Relaxed point defects in Ti3N4 (P63/m)

Each is one defect in a periodic cell, named by the atoms that it adds and removes. Nearby atoms may have rearranged, and its site needn't be the most stable one. Unless it was free, the lattice is the bulk crystal's, which may come from another functional.

One interstitial He atom (HeN16Ti12), relaxed in r2SCAN with the lattice free:
29
Lattice="0 0 -5.9985 -4.022 -6.9662 0 -4.022 6.9663 0" pbc="T T T"
N -3.974 -2.276 -5.447
N -2.79 0.321 -5.266
N -6.339 2.367 -5.266
N -2.792 4.417 -5.266
Ti -4.92 1.003 -5.192
Ti -2.318 2.232 -5.192
Ti -4.683 3.871 -5.192
N -3.974 2.369 -3.934
N -5.165 -4.297 -3.766
N -1.628 -2.296 -3.766
N -5.129 -0.233 -3.766
He -7.996 0.046 -3.755
Ti -3.255 -3.774 -3.687
Ti -5.631 -2.149 -3.687
Ti -3.036 -0.904 -3.687
N -3.974 -2.276 -2.426
N -2.792 0.324 -2.268
N -6.336 2.367 -2.268
N -2.794 4.415 -2.268
Ti -4.919 1.001 -2.192
Ti -2.317 2.233 -2.192
Ti -4.685 3.871 -2.192
N -3.974 2.369 -0.932
N -5.16 -4.322 -0.767
N -1.608 -2.28 -0.767
N -5.153 -0.225 -0.767
Ti -3.269 -3.782 -0.691
Ti -5.631 -2.133 -0.691
Ti -3.022 -0.912 -0.691
